Relaxed structures from a DFT study of gaseous RuO(OH); name: hydroxooxoruthenium

They can include metastable forms and fragments. An ion may have rearranged or come apart. Learned potentials proposed many of the starting structures.

The neutral form of RuO(OH) (1 H, 2 O and 1 Ru atoms, doublet), relaxed in ωB97X-D3(BJ):
4
pbc="F F F"
Ru 0.136 -0.19 -0.749
O -0.681 -0.559 -2.097
O 0.444 0.266 0.99
H 0.101 0.483 1.856

The cation of RuO(OH) (1 H, 2 O and 1 Ru atoms, charge +1, singlet), relaxed in ωB97X-D3(BJ):
4
pbc="F F F"
Ru -0.39 -0.395 -0.518
O -1.356 -1.563 -0.926
O 0.643 0.759 0.357
H 1.103 1.199 1.086

The anion of RuO(OH) (1 H, 2 O and 1 Ru atoms, charge -1, singlet), relaxed in ωB97X-D3(BJ):
4
pbc="F F F"
Ru -0.283 -0.455 0.586
O -0.683 -0.026 2.143
O 0.337 -0.174 -1.179
H 0.629 0.656 -1.55
